Relaxed crystal structures

KSc2Te3 (P-3m1), relaxed in r2SCAN+rVV10:
{"group": "P-3m1", "cell": {"a": 4.215, "c": 11.492}, "sites": [["K", "1a", 0, 0, 0], ["Te", "2d", "1/3", "2/3", 0.211], ["Sc", "2d", "2/3", "1/3", 0.3513], ["Te", "1b", 0, 0, 0.5]]}

LaBiTe (P4/nmm), relaxed in r2SCAN+rVV10:
{"group": "P4/nmm", "origin": 2, "cell": {"a": 4.483, "c": 9.711}, "sites": [["Bi", "2a", 0.75, 0.25, 0], ["La", "2c", 0.25, 0.25, 0.2861], ["Te", "2c", 0.25, 0.25, 0.6287]]}

ScSbTe (P4/nmm), relaxed in r2SCAN+rVV10:
{"group": "P4/nmm", "origin": 2, "cell": {"a": 4.152, "c": 8.789}, "sites": [["Sb", "2a", 0.75, 0.25, 0], ["Sc", "2c", 0.25, 0.25, 0.2755], ["Te", "2c", 0.25, 0.25, 0.6221]]}
